Relaxed structures: Fm-3m NaCl(100) on R-3m RbTmS2(10-11)

8 cells of NaCl(100) on 4 of RbTmS2(10-11), with [01-1] along [01-1-1]; the film is strained by +1.2% and −1.8% in the plane and +0.4% along its normal. The learned potential PET-MAD placed the film on the substrate, for up to three pairs of terminations. DFT then relaxed up to 6 Å on each side of the interface, with the rest of the substrate held and the rest of the film rigid, and the same atoms of each slab alone.

The interface (56 Cl, 56 Na, 24 Rb, 48 S and 24 Tm atoms), relaxed in r2SCAN+rVV10:
208
Lattice="-1.9909 7.6913 0 -13.936 -7.6913 0 0 0 53.76" pbc="T T F"
Rb -11.97 -2.89 6.863
Rb -5.998 4.801 6.863
S -13.907 -0.579 7.856
S -9.983 -0.641 7.901
S -5.944 -0.579 7.856
S -2.019 -0.641 7.901
Tm -13.948 -6.984 8.973
Tm -7.975 0.707 8.973
Tm -11.935 0.763 9.012
Tm -3.972 0.763 9.012
S -11.961 -5.131 9.686
S -9.938 2.5 9.749
S -1.975 2.5 9.749
S -5.989 2.56 9.686
Rb -13.982 -2.689 10.42
Rb -9.908 -2.708 10.447
Rb -6.018 -2.689 10.42
Rb -3.935 4.984 10.447
S -11.956 -0.201 11.471
S -7.952 -0.197 11.462
S -3.992 -0.201 11.471
S -1.979 7.494 11.462
Tm -11.947 -6.158 12.31
Tm -9.951 1.514 12.319
Tm -5.974 1.534 12.31
Tm -1.988 1.514 12.319
S -13.936 -4.556 13.276
S -9.954 -4.556 13.276
S -7.963 3.135 13.276
S -3.982 3.135 13.276
Rb -11.945 -2.061 14.062
Rb -7.963 -2.061 14.062
Rb -3.982 -2.061 14.062
Rb -1.991 5.63 14.062
S -13.936 0.433 14.847
S -9.954 0.433 14.847
S -5.973 0.433 14.847
S -1.991 0.433 14.847
Tm -13.936 -5.649 15.766
Tm -11.945 2.042 15.766
Tm -7.963 2.042 15.766
Tm -3.982 2.042 15.766
S -11.945 -4.041 16.686
S -7.963 -4.041 16.686
S -5.973 3.65 16.686
S -1.991 3.651 16.686
Rb -13.936 -1.546 17.471
Rb -9.954 -1.546 17.471
Rb -5.973 -1.546 17.471
Rb -3.982 6.145 17.471
S -13.936 -6.743 18.257
S -11.945 0.949 18.257
S -7.963 0.949 18.257
S -3.982 0.949 18.257
Tm -11.945 -5.134 19.176
Tm -9.954 2.557 19.176
Tm -5.973 2.557 19.176
Tm -1.991 2.557 19.176
S -13.936 -3.526 20.095
S -9.954 -3.526 20.095
S -7.963 4.166 20.095
S -3.982 4.166 20.095
Rb -11.945 -1.031 20.881
Rb -7.963 -1.031 20.881
Rb -3.982 -1.031 20.881
Rb -1.991 6.661 20.881
S -11.945 -6.227 21.666
S -9.954 1.464 21.666
S -5.973 1.464 21.666
S -1.991 1.464 21.666
Tm -13.915 -4.625 22.604
Tm -9.978 -4.61 22.575
Tm -3.974 3.041 22.562
Tm -7.97 3.059 22.559
S -7.962 -2.945 23.405
S -5.965 4.737 23.434
S -11.948 -2.983 23.505
S -1.997 4.706 23.45
Rb -13.973 -0.45 24.387
Rb -9.92 -0.438 24.353
Rb -6.06 -0.445 24.433
Rb -1.891 -0.49 24.451
S -13.928 -5.653 25.135
S -3.983 1.976 25.076
S -11.915 2.082 25.093
S -8.008 2.066 25.094
Tm -7.965 -3.848 25.824
Tm -6.002 3.712 25.8
Tm -1.968 3.727 25.862
Tm -11.942 -3.971 26.021
S -13.967 -2.505 26.891
S -9.935 -2.462 26.877
S -5.953 -2.587 26.956
S -4.013 4.923 26.993
Rb -11.88 0.012 27.466
Rb -3.799 -0.167 27.584
Cl -11.703 -5.031 28.748
Na -6.884 -1.279 29.526
Cl -1.765 2.231 29.459
Na -14.437 -2.929 29.564
Na -10.416 -2.232 29.689
Na -4.098 3.917 29.665
Na -13.303 -6.912 29.881
Cl -9.221 0.357 29.869
Cl -5.434 1.361 29.912
Na -7.753 2.878 30.006
Cl -8.186 -3.622 30.173
Cl -4.398 -2.336 30.226
Cl -2.723 6.233 30.21
Cl -12.854 -0.729 30.258
Na -11.515 1.759 30.3
Na -2.993 -0.008 30.503
Cl -13.271 -6.763 32.781
Cl -14.246 -3.043 32.824
Cl -10.538 -2.089 32.826
Na -9.146 0.323 32.759
Na -5.473 1.343 32.818
Cl -4.054 3.72 32.841
Na -8.134 -3.445 32.891
Cl -6.799 -1.054 32.88
Na -12.908 -0.638 32.924
Cl -11.567 1.806 32.946
Na -1.708 2.351 32.914
Cl -7.809 2.753 32.864
Na -6.438 5.178 32.907
Na -2.665 6.116 32.893
Na -11.908 -4.414 33.007
Cl -3.044 -0.044 33.05
Na -13.271 -6.839 35.687
Cl -11.902 -4.435 35.687
Cl -8.169 -3.474 35.687
Na -14.266 -2.993 35.687
Na -10.533 -2.032 35.687
Na -6.801 -1.07 35.687
Cl -12.898 -0.59 35.687
Na -3.068 -0.109 35.687
Cl -9.165 0.372 35.687
Cl -5.432 1.333 35.687
Na -11.529 1.814 35.687
Cl -1.699 2.295 35.687
Na -7.796 2.775 35.687
Na -4.063 3.737 35.687
Cl -6.427 5.179 35.687
Cl -2.694 6.14 35.687
Cl -13.271 -6.839 38.473
Na -11.902 -4.435 38.473
Na -8.169 -3.474 38.473
Cl -14.266 -2.993 38.473
Cl -10.533 -2.032 38.473
Cl -6.801 -1.07 38.473
Na -12.898 -0.59 38.473
Cl -3.068 -0.109 38.473
Na -9.165 0.372 38.473
Na -5.432 1.333 38.473
Cl -11.529 1.814 38.473
Na -1.699 2.295 38.473
Cl -7.796 2.775 38.473
Cl -4.063 3.737 38.473
Na -6.427 5.179 38.473
Na -2.694 6.14 38.473
Na -13.271 -6.839 41.259
Cl -11.902 -4.435 41.259
Cl -8.169 -3.474 41.259
Na -14.266 -2.993 41.259
Na -10.533 -2.032 41.259
Na -6.801 -1.07 41.259
Cl -12.898 -0.59 41.259
Na -3.068 -0.109 41.259
Cl -9.165 0.372 41.259
Cl -5.432 1.333 41.259
Na -11.529 1.814 41.259
Cl -1.699 2.295 41.259
Na -7.796 2.775 41.259
Na -4.063 3.737 41.259
Cl -6.427 5.179 41.259
Cl -2.694 6.14 41.259
Cl -13.267 -6.84 44.032
Cl -14.263 -2.994 44.032
Cl -10.53 -2.033 44.032
Cl -6.797 -1.071 44.032
Cl -3.064 -0.11 44.032
Cl -11.525 1.813 44.032
Cl -7.792 2.774 44.032
Cl -4.06 3.736 44.032
Na -11.89 -4.432 44.061
Na -8.157 -3.47 44.061
Na -12.885 -0.586 44.061
Na -9.152 0.376 44.061
Na -5.42 1.337 44.061
Na -1.687 2.298 44.061
Na -6.415 5.183 44.061
Na -2.682 6.144 44.061
Na -13.266 -6.841 46.773
Na -14.261 -2.995 46.773
Na -10.528 -2.034 46.773
Na -6.795 -1.073 46.773
Na -3.062 -0.111 46.773
Na -11.524 1.812 46.773
Na -7.791 2.773 46.773
Na -4.058 3.735 46.773
Cl -11.898 -4.439 46.881
Cl -8.165 -3.477 46.881
Cl -12.893 -0.593 46.881
Cl -9.161 0.368 46.881
Cl -5.428 1.33 46.881
Cl -1.695 2.291 46.881
Cl -6.423 5.175 46.881
Cl -2.69 6.137 46.881

The strained slab of Fm-3m NaCl(100) alone (56 Cl and 56 Na atoms), relaxed in r2SCAN+rVV10:
112
Lattice="-1.9909 7.6913 0 -13.936 -7.6913 0 0 0 30.24" pbc="T T F"
Cl -11.905 -4.427 6.713
Cl -8.171 -3.468 6.716
Cl -12.899 -0.583 6.718
Cl -9.166 0.378 6.716
Cl -5.433 1.34 6.716
Cl -1.7 2.301 6.717
Cl -6.428 5.185 6.717
Cl -2.695 6.148 6.715
Na -13.272 -6.834 6.824
Na -14.266 -2.986 6.823
Na -10.534 -2.025 6.826
Na -6.801 -1.066 6.825
Na -3.07 -0.102 6.828
Na -11.531 1.821 6.823
Na -7.796 2.78 6.825
Na -4.062 3.744 6.824
Na -11.903 -4.428 9.521
Na -8.17 -3.466 9.526
Na -12.9 -0.581 9.529
Na -9.166 0.378 9.524
Na -5.433 1.342 9.524
Na -1.7 2.302 9.523
Na -6.428 5.185 9.524
Na -2.695 6.147 9.524
Cl -13.274 -6.831 9.56
Cl -14.268 -2.985 9.56
Cl -10.535 -2.024 9.56
Cl -6.803 -1.062 9.56
Cl -3.07 -0.101 9.559
Cl -11.532 1.822 9.559
Cl -7.799 2.783 9.56
Cl -4.066 3.744 9.559
Na -13.274 -6.828 12.332
Cl -11.905 -4.424 12.332
Cl -8.172 -3.463 12.332
Na -14.269 -2.982 12.332
Na -10.536 -2.021 12.332
Na -6.803 -1.059 12.332
Cl -12.901 -0.579 12.332
Na -3.071 -0.098 12.332
Cl -9.168 0.383 12.332
Cl -5.435 1.344 12.332
Na -11.532 1.825 12.332
Cl -1.702 2.306 12.332
Na -7.799 2.786 12.332
Na -4.066 3.748 12.332
Cl -6.43 5.19 12.332
Cl -2.697 6.151 12.332
Cl -13.274 -6.828 15.118
Na -11.905 -4.424 15.118
Na -8.172 -3.463 15.118
Cl -14.269 -2.982 15.118
Cl -10.536 -2.021 15.118
Cl -6.803 -1.059 15.118
Na -12.901 -0.579 15.118
Cl -3.071 -0.098 15.118
Na -9.168 0.383 15.118
Na -5.435 1.344 15.118
Cl -11.532 1.825 15.118
Na -1.702 2.306 15.118
Cl -7.799 2.786 15.118
Cl -4.066 3.748 15.118
Na -6.43 5.19 15.118
Na -2.697 6.151 15.118
Na -13.274 -6.828 17.904
Cl -11.905 -4.424 17.904
Cl -8.172 -3.463 17.904
Na -14.269 -2.982 17.904
Na -10.536 -2.021 17.904
Na -6.803 -1.059 17.904
Cl -12.901 -0.579 17.904
Na -3.071 -0.098 17.904
Cl -9.168 0.383 17.904
Cl -5.435 1.344 17.904
Na -11.532 1.825 17.904
Cl -1.702 2.306 17.904
Na -7.799 2.786 17.904
Na -4.066 3.748 17.904
Cl -6.43 5.19 17.904
Cl -2.697 6.151 17.904
Cl -13.27 -6.829 20.677
Na -11.893 -4.42 20.706
Na -8.16 -3.459 20.706
Cl -14.266 -2.983 20.677
Cl -10.533 -2.022 20.677
Cl -6.8 -1.06 20.677
Na -12.888 -0.575 20.706
Cl -3.067 -0.099 20.677
Na -9.155 0.387 20.706
Na -5.423 1.348 20.706
Cl -11.528 1.824 20.677
Na -1.69 2.309 20.706
Cl -7.795 2.785 20.677
Cl -4.063 3.747 20.677
Na -6.418 5.194 20.706
Na -2.685 6.155 20.706
Na -13.269 -6.83 23.419
Na -14.264 -2.984 23.419
Na -10.531 -2.023 23.419
Na -6.798 -1.061 23.419
Na -3.065 -0.1 23.419
Na -11.527 1.823 23.419
Na -7.794 2.784 23.419
Na -4.061 3.746 23.419
Cl -11.901 -4.428 23.527
Cl -8.168 -3.466 23.527
Cl -12.896 -0.582 23.527
Cl -9.164 0.379 23.527
Cl -5.431 1.341 23.527
Cl -1.698 2.302 23.527
Cl -6.426 5.186 23.527
Cl -2.693 6.148 23.527
